Relaxed structures: P42/mnm MoO2(100) on F-43m ZnS(110)

6 cells of MoO2(100) on 4 of ZnS(110), with [001] along [001]; the film is strained by +3.1% and −0.8% in the plane and −2.1% along its normal. The learned potential PET-MAD placed the film on the substrate, for up to three pairs of terminations. DFT then relaxed up to 6 Å on each side of the interface, with the rest of the substrate held and the rest of the film rigid, and the same atoms of each slab alone.

The interface (30 Mo, 60 O, 40 S and 40 Zn atoms), relaxed in r2SCAN+rVV10:
170
Lattice="0 5.3705 0 -15.19 0 0 0 0 46.08" pbc="T T F"
S -11.394 4.121 6.942
S -7.597 4.121 6.942
S -3.799 4.121 6.942
S -0.002 4.121 6.942
Zn -13.294 3.067 7.507
Zn -9.497 3.067 7.507
Zn -5.699 3.067 7.507
Zn -1.902 3.067 7.507
Zn -15.188 5.366 8.882
Zn -11.391 5.366 8.882
Zn -7.593 5.366 8.882
Zn -3.796 5.366 8.882
S -13.29 1.343 8.983
S -9.493 1.343 8.983
S -5.695 1.343 8.983
S -1.898 1.343 8.983
S -11.391 4.047 10.84
S -7.594 4.047 10.84
S -3.796 4.047 10.84
S 0.001 4.047 10.84
Zn -13.29 2.696 10.89
Zn -9.493 2.696 10.89
Zn -5.695 2.696 10.89
Zn -1.898 2.696 10.89
Zn -11.393 0 12.76
Zn -7.595 0 12.76
Zn -3.798 0 12.76
Zn 0 0 12.76
S -13.291 1.343 12.76
S -9.494 1.343 12.76
S -5.696 1.343 12.76
S -1.899 1.343 12.76
Zn -13.291 2.685 14.659
Zn -9.494 2.685 14.659
Zn -5.696 2.685 14.659
Zn -1.899 2.685 14.659
S -11.393 4.028 14.659
S -7.595 4.028 14.659
S -3.798 4.028 14.659
S 0 4.028 14.659
Zn -11.393 0 16.558
Zn -7.595 0 16.558
Zn -3.798 0 16.558
Zn 0 0 16.558
S -13.291 1.343 16.558
S -9.494 1.343 16.558
S -5.696 1.343 16.558
S -1.899 1.343 16.558
Zn -13.291 2.685 18.456
Zn -9.494 2.685 18.456
Zn -5.696 2.685 18.456
Zn -1.899 2.685 18.456
S -11.393 4.028 18.456
S -7.595 4.028 18.456
S -3.798 4.028 18.456
S 0 4.028 18.456
Zn -15.167 0.027 20.316
Zn -3.815 0.032 20.309
S -1.895 1.348 20.335
S -13.269 1.368 20.383
S -9.496 1.379 20.414
S -5.719 1.364 20.373
Zn -11.377 5.367 20.368
Zn -7.615 5.369 20.363
S -15.176 4.026 22.2
S -3.808 4.02 22.182
Zn -5.711 2.687 22.331
Zn -1.897 2.704 22.25
S -11.384 4.047 22.314
S -7.606 4.044 22.302
Zn -13.276 2.683 22.353
Zn -9.495 2.668 22.419
Zn -3.78 0.359 23.653
Zn -0.017 0.37 23.676
Zn -11.416 0.352 23.891
Zn -7.571 0.355 23.868
S -1.907 1.459 24.16
S -13.342 1.448 24.302
S -5.641 1.442 24.268
S -9.489 1.427 24.39
O -11.825 0.168 26.842
O -6.904 0.181 26.876
O -1.744 0.221 26.887
O -11.844 2.942 26.853
O -6.866 2.935 26.874
O -1.732 2.891 26.883
Mo -11.616 1.557 28.16
Mo -6.561 1.56 28.189
Mo -1.474 4.241 28.224
Mo -1.565 1.559 28.252
Mo -11.663 4.24 28.258
Mo -6.654 4.241 28.252
O -10.413 0.225 28.994
O -5.356 0.179 28.967
O -0.285 0.257 29.002
O -10.419 2.888 29
O -5.355 2.936 28.973
O -0.285 2.858 29.005
O -13.01 1.557 29.361
O -7.954 1.56 29.379
O -3.023 1.559 29.438
O -13.136 4.245 29.427
O -2.893 4.245 29.379
O -8.085 4.241 29.462
Mo -4.024 0.088 30.551
Mo -14.135 0.346 30.552
Mo -9.083 0.345 30.56
Mo -14.134 2.771 30.551
Mo -9.084 2.772 30.563
Mo -4.025 3.032 30.55
O -5.082 1.559 31.509
O -10.144 4.245 31.522
O -0.005 4.244 31.514
O -10.233 1.557 31.607
O -0.104 1.559 31.602
O -5.181 4.245 31.597
O -12.719 2.888 31.85
O -12.72 0.231 31.851
O -7.665 0.242 31.857
O -2.605 0.193 31.852
O -7.664 2.877 31.858
O -2.605 2.926 31.852
Mo -11.64 1.56 32.927
Mo -6.577 1.56 32.927
Mo -1.514 1.56 32.927
Mo -11.64 4.245 32.927
Mo -6.577 4.245 32.927
Mo -1.514 4.245 32.927
O -10.575 0.217 34.041
O -5.512 0.217 34.041
O -0.448 0.217 34.041
O -10.575 2.903 34.041
O -5.512 2.903 34.041
O -0.448 2.903 34.041
O -13.101 1.558 34.273
O -8.038 1.558 34.273
O -2.974 1.558 34.273
O -13.101 4.243 34.273
O -8.038 4.243 34.273
O -2.974 4.243 34.273
Mo -14.19 0.215 35.291
Mo -9.127 0.215 35.291
Mo -4.063 0.215 35.291
Mo -14.19 2.9 35.291
Mo -9.127 2.9 35.291
Mo -4.063 2.9 35.291
O -10.165 1.559 36.493
O -5.102 1.559 36.493
O -0.039 1.559 36.493
O -10.165 4.244 36.493
O -5.102 4.244 36.493
O -0.039 4.244 36.493
O -12.777 0.219 36.781
O -7.714 0.219 36.781
O -2.651 0.219 36.781
O -12.777 2.904 36.781
O -7.714 2.904 36.781
O -2.651 2.904 36.781
Mo -11.612 1.56 37.655
Mo -6.549 1.56 37.655
Mo -1.485 1.56 37.655
Mo -11.612 4.245 37.655
Mo -6.549 4.245 37.655
Mo -1.485 4.245 37.655
O -11.479 0.217 39.007
O -6.415 0.217 39.007
O -1.352 0.217 39.007
O -11.479 2.903 39.007
O -6.415 2.903 39.007
O -1.352 2.903 39.007

The strained slab of P42/mnm MoO2(100) alone (30 Mo and 60 O atoms), relaxed in r2SCAN+rVV10:
90
Lattice="0 5.3705 0 -15.19 0 0 0 0 25.6" pbc="T T F"
O -6.798 0.235 6.766
O -11.861 0.277 6.766
O -1.732 0.29 6.764
O -11.86 2.921 6.766
O -1.732 2.909 6.764
O -6.799 2.963 6.766
Mo -11.685 1.599 8.142
Mo -6.531 1.6 8.098
Mo -11.596 4.285 8.099
Mo -6.624 4.284 8.143
Mo -1.492 4.286 8.077
Mo -1.537 1.599 8.161
O -5.343 0.218 8.892
O -0.28 0.248 8.891
O -10.406 0.295 8.892
O -10.407 2.904 8.892
O -5.342 2.981 8.891
O -0.281 2.951 8.892
O -13.134 1.599 9.338
O -7.941 1.599 9.268
O -3.006 1.6 9.331
O -13.016 4.285 9.257
O -8.079 4.285 9.332
O -2.887 4.284 9.268
Mo -14.132 0.129 10.451
Mo -4.006 0.128 10.451
Mo -9.068 0.387 10.452
Mo -9.069 2.812 10.451
Mo -14.132 3.07 10.45
Mo -4.005 3.071 10.452
O -5.064 1.599 11.412
O -0.003 1.599 11.416
O -10.126 4.285 11.412
O -10.222 1.599 11.502
O -5.16 4.285 11.501
O -0.091 4.284 11.501
O -12.708 0.231 11.744
O -2.584 0.242 11.747
O -7.646 0.28 11.746
O -7.646 2.919 11.746
O -12.708 2.967 11.744
O -2.584 2.956 11.746
Mo -11.627 1.599 12.823
Mo -6.564 1.599 12.823
Mo -1.501 1.599 12.823
Mo -11.627 4.285 12.823
Mo -6.564 4.285 12.823
Mo -1.501 4.285 12.823
O -10.562 0.257 13.937
O -5.498 0.257 13.937
O -0.435 0.257 13.937
O -10.562 2.942 13.937
O -5.498 2.942 13.937
O -0.435 2.942 13.937
O -13.088 1.597 14.168
O -8.024 1.597 14.168
O -2.961 1.597 14.168
O -13.088 4.282 14.168
O -8.024 4.282 14.168
O -2.961 4.282 14.168
Mo -14.177 0.254 15.187
Mo -9.114 0.254 15.187
Mo -4.05 0.254 15.187
Mo -14.177 2.94 15.187
Mo -9.114 2.94 15.187
Mo -4.05 2.94 15.187
O -10.152 1.598 16.389
O -5.089 1.598 16.389
O -0.025 1.598 16.389
O -10.152 4.283 16.389
O -5.089 4.283 16.389
O -0.025 4.283 16.389
O -12.764 0.258 16.677
O -7.701 0.258 16.677
O -2.637 0.258 16.677
O -12.764 2.944 16.677
O -7.701 2.944 16.677
O -2.637 2.944 16.677
Mo -11.599 1.599 17.551
Mo -6.535 1.599 17.551
Mo -1.472 1.599 17.551
Mo -11.599 4.284 17.551
Mo -6.535 4.284 17.551
Mo -1.472 4.284 17.551
O -11.466 0.257 18.903
O -6.402 0.257 18.903
O -1.339 0.257 18.903
O -11.466 2.942 18.903
O -6.402 2.942 18.903
O -1.339 2.942 18.903
